Relaxed surfaces of RhBi3 (Im-3)

Miller indices refer to the conventional cell with roughly a = 9.7 Å. A slab's termination, or an adsorbate's site, needn't be the most stable one. Unless it was free, the lattice is the bulk crystal's, which may come from another functional.

A (100) slab (24 Bi and 8 Rh atoms), relaxed in RPBE:
32
Lattice="9.8696 0 0 0 9.8696 0 0 0 24.3296" pbc="T T F"
Bi 0 3.282 7.947
Bi 0 6.588 7.947
Bi 3.352 0 8.841
Bi 6.514 0 8.847
Bi 4.935 3.401 9.059
Bi 4.935 6.469 9.059
Rh 2.379 2.466 9.574
Rh 7.49 2.466 9.574
Rh 2.379 7.404 9.574
Rh 7.49 7.404 9.574
Bi 1.624 4.935 10.486
Bi 8.248 4.935 10.484
Bi 0 1.518 10.569
Bi 0 8.352 10.569
Bi 3.353 1.623 12.165
Bi 6.516 1.623 12.165
Bi 3.353 8.247 12.165
Bi 6.516 8.247 12.165
Bi 0 1.518 13.76
Bi 1.621 4.935 13.845
Bi 8.246 4.935 13.844
Bi 0 8.352 13.76
Rh 2.379 2.466 14.756
Rh 7.49 2.466 14.756
Rh 2.379 7.404 14.756
Rh 7.49 7.404 14.756
Bi 4.935 3.401 15.27
Bi 4.935 6.469 15.27
Bi 3.356 0 15.483
Bi 6.518 0 15.489
Bi 0 3.282 16.383
Bi 0 6.588 16.383

A (100) slab with OH added as an adsorbate (24 Bi, 1 H, 1 O and 8 Rh atoms), relaxed in RPBE with the first 18 atoms held:
34
Lattice="9.8696 0 0 0 9.8696 0 0 0 24.3296" pbc="T T F"
Bi 0 3.282 6.697
Bi 0 6.588 6.697
Bi 3.352 0 7.591
Bi 6.514 0 7.597
Bi 4.935 3.401 7.809
Bi 4.935 6.469 7.809
Rh 2.379 2.466 8.324
Rh 7.49 2.466 8.324
Rh 2.379 7.404 8.324
Rh 7.49 7.404 8.324
Bi 1.624 4.935 9.236
Bi 8.248 4.935 9.234
Bi 0 1.518 9.319
Bi 0 8.352 9.319
Bi 3.353 1.623 10.915
Bi 6.516 1.623 10.915
Bi 3.353 8.247 10.915
Bi 6.516 8.247 10.915
Bi 8.269 4.91 12.54
Bi 0.024 1.589 12.637
Bi 0.014 8.332 12.621
Rh 2.511 7.475 13.343
Rh 2.507 2.437 13.401
Rh 7.392 2.466 13.425
Bi 1.39 4.98 13.501
Rh 7.43 7.379 13.466
Bi 4.931 3.444 13.965
Bi 4.933 6.551 14.035
Bi 6.422 9.849 14.142
Bi 3.303 0.024 14.349
Bi 8.999 6.226 15.484
Bi 7.973 3.288 15.916
O 5.725 3.524 16.333
H 5.521 4.376 16.76

A (100) slab with OH added as an adsorbate (24 Bi, 1 H, 1 O and 8 Rh atoms), relaxed in RPBE with the first 18 atoms held:
34
Lattice="9.8696 0 0 0 9.8696 0 0 0 24.3296" pbc="T T F"
Bi 0 3.282 6.697
Bi 0 6.588 6.697
Bi 3.352 0 7.591
Bi 6.514 0 7.597
Bi 4.935 3.401 7.809
Bi 4.935 6.469 7.809
Rh 2.379 2.466 8.324
Rh 7.49 2.466 8.324
Rh 2.379 7.404 8.324
Rh 7.49 7.404 8.324
Bi 1.624 4.935 9.236
Bi 8.248 4.935 9.234
Bi 0 1.518 9.319
Bi 0 8.352 9.319
Bi 3.353 1.623 10.915
Bi 6.516 1.623 10.915
Bi 3.353 8.247 10.915
Bi 6.516 8.247 10.915
Bi 8.286 4.911 12.531
Bi 0.009 8.331 12.62
Bi 0.017 1.584 12.651
Rh 2.5 2.435 13.403
Rh 7.387 2.474 13.422
Rh 2.503 7.481 13.352
Bi 1.385 4.981 13.529
Rh 7.432 7.372 13.473
Bi 4.921 3.442 13.918
Bi 4.932 6.55 13.962
Bi 6.433 9.85 14.154
Bi 3.309 0.025 14.345
Bi 8.987 6.213 15.497
Bi 7.912 3.3 15.93
O 5.676 3.793 16.283
H 5.296 3.16 16.919

A (100) slab with O2H added as an adsorbate (24 Bi, 1 H, 2 O and 8 Rh atoms), relaxed in RPBE with the first 18 atoms held:
35
Lattice="9.8696 0 0 0 9.8696 0 0 0 24.3296" pbc="T T F"
Bi 0 3.282 6.697
Bi 0 6.588 6.697
Bi 3.352 0 7.591
Bi 6.514 0 7.597
Bi 4.935 3.401 7.809
Bi 4.935 6.469 7.809
Rh 2.379 2.466 8.324
Rh 7.49 2.466 8.324
Rh 2.379 7.404 8.324
Rh 7.49 7.404 8.324
Bi 1.624 4.935 9.236
Bi 8.248 4.935 9.234
Bi 0 1.518 9.319
Bi 0 8.352 9.319
Bi 3.353 1.623 10.915
Bi 6.516 1.623 10.915
Bi 3.353 8.247 10.915
Bi 6.516 8.247 10.915
Bi 1.596 4.916 12.537
Bi 9.846 1.59 12.636
Bi 9.854 8.334 12.62
Rh 7.362 2.448 13.394
Rh 2.476 2.471 13.432
Rh 7.354 7.486 13.355
Bi 8.479 4.991 13.503
Rh 2.441 7.38 13.469
Bi 4.939 3.448 13.941
Bi 4.934 6.557 14.037
Bi 3.447 9.852 14.138
Bi 6.567 0.038 14.35
Bi 0.858 6.244 15.485
Bi 1.751 3.275 15.884
O 4.031 3.369 16.281
O 4.473 4.247 17.396
H 4.901 3.579 17.965

A (100) slab with O2H added as an adsorbate (24 Bi, 1 H, 2 O and 8 Rh atoms), relaxed in RPBE with the first 18 atoms held:
35
Lattice="9.8696 0 0 0 9.8696 0 0 0 24.3296" pbc="T T F"
Bi 0 3.282 6.697
Bi 0 6.588 6.697
Bi 3.352 0 7.591
Bi 6.514 0 7.597
Bi 4.935 3.401 7.809
Bi 4.935 6.469 7.809
Rh 2.379 2.466 8.324
Rh 7.49 2.466 8.324
Rh 2.379 7.404 8.324
Rh 7.49 7.404 8.324
Bi 1.624 4.935 9.236
Bi 8.248 4.935 9.234
Bi 0 1.518 9.319
Bi 0 8.352 9.319
Bi 3.353 1.623 10.915
Bi 6.516 1.623 10.915
Bi 3.353 8.247 10.915
Bi 6.516 8.247 10.915
Bi 0.009 8.448 12.53
Bi 8.22 4.951 12.56
Bi 0.017 1.664 12.666
Bi 1.562 4.928 12.741
Rh 2.537 2.432 13.355
Rh 2.448 7.445 13.401
Rh 7.38 2.5 13.492
Rh 7.473 7.433 13.49
Bi 4.949 6.531 14.029
Bi 4.907 3.462 14.053
Bi 6.432 0.004 14.164
Bi 3.306 0.009 14.336
Bi 9.68 6.48 15.111
Bi 8.557 3.443 15.725
O 6.632 4.082 16.587
H 6.632 5.572 17.789
O 6.862 4.635 17.943

A (100) slab with O2H added as an adsorbate (24 Bi, 1 H, 2 O and 8 Rh atoms), relaxed in RPBE with the first 18 atoms held:
35
Lattice="9.8696 0 0 0 9.8696 0 0 0 24.3296" pbc="T T F"
Bi 0 3.282 6.697
Bi 0 6.588 6.697
Bi 3.352 0 7.591
Bi 6.514 0 7.597
Bi 4.935 3.401 7.809
Bi 4.935 6.469 7.809
Rh 2.379 2.466 8.324
Rh 7.49 2.466 8.324
Rh 2.379 7.404 8.324
Rh 7.49 7.404 8.324
Bi 1.624 4.935 9.236
Bi 8.248 4.935 9.234
Bi 0 1.518 9.319
Bi 0 8.352 9.319
Bi 3.353 1.623 10.915
Bi 6.516 1.623 10.915
Bi 3.353 8.247 10.915
Bi 6.516 8.247 10.915
Bi 0.037 1.488 12.51
Bi 1.639 4.975 12.55
Bi 8.288 4.956 12.529
Bi 0.01 8.282 12.529
Rh 2.445 2.516 13.43
Rh 2.454 7.457 13.406
Rh 7.523 2.494 13.466
Rh 7.485 7.405 13.509
Bi 4.983 3.444 13.972
Bi 4.954 6.463 14.05
Bi 6.531 0.044 14.19
Bi 3.425 0.071 14.198
Bi 9.791 3.405 15.094
O 1.137 7.313 15.304
Bi 8.876 6.462 15.623
H 2.377 6.512 16.55
O 1.778 7.279 16.659

A (100) slab (24 Bi and 8 Rh atoms), relaxed in RPBE with the first 18 atoms held:
32
Lattice="9.8696 0 0 0 9.8696 0 0 0 24.3296" pbc="T T F"
Bi 0 3.282 6.697
Bi 0 6.588 6.697
Bi 3.352 0 7.591
Bi 6.514 0 7.597
Bi 4.935 3.401 7.809
Bi 4.935 6.469 7.809
Rh 2.379 2.466 8.324
Rh 7.49 2.466 8.324
Rh 2.379 7.404 8.324
Rh 7.49 7.404 8.324
Bi 1.624 4.935 9.236
Bi 8.248 4.935 9.234
Bi 0 1.518 9.319
Bi 0 8.352 9.319
Bi 3.353 1.623 10.915
Bi 6.516 1.623 10.915
Bi 3.353 8.247 10.915
Bi 6.516 8.247 10.915
Bi 1.54 4.822 12.519
Bi 9.811 8.266 12.64
Bi 9.791 1.53 12.685
Rh 2.416 2.372 13.361
Rh 7.327 2.374 13.416
Rh 2.402 7.314 13.427
Rh 7.313 7.407 13.352
Bi 8.458 4.923 13.576
Bi 4.884 6.426 13.805
Bi 4.908 3.397 14.167
Bi 3.378 9.784 14.159
Bi 6.508 9.82 14.351
Bi 0.996 6.043 15.488
Bi 2.404 3.269 15.957
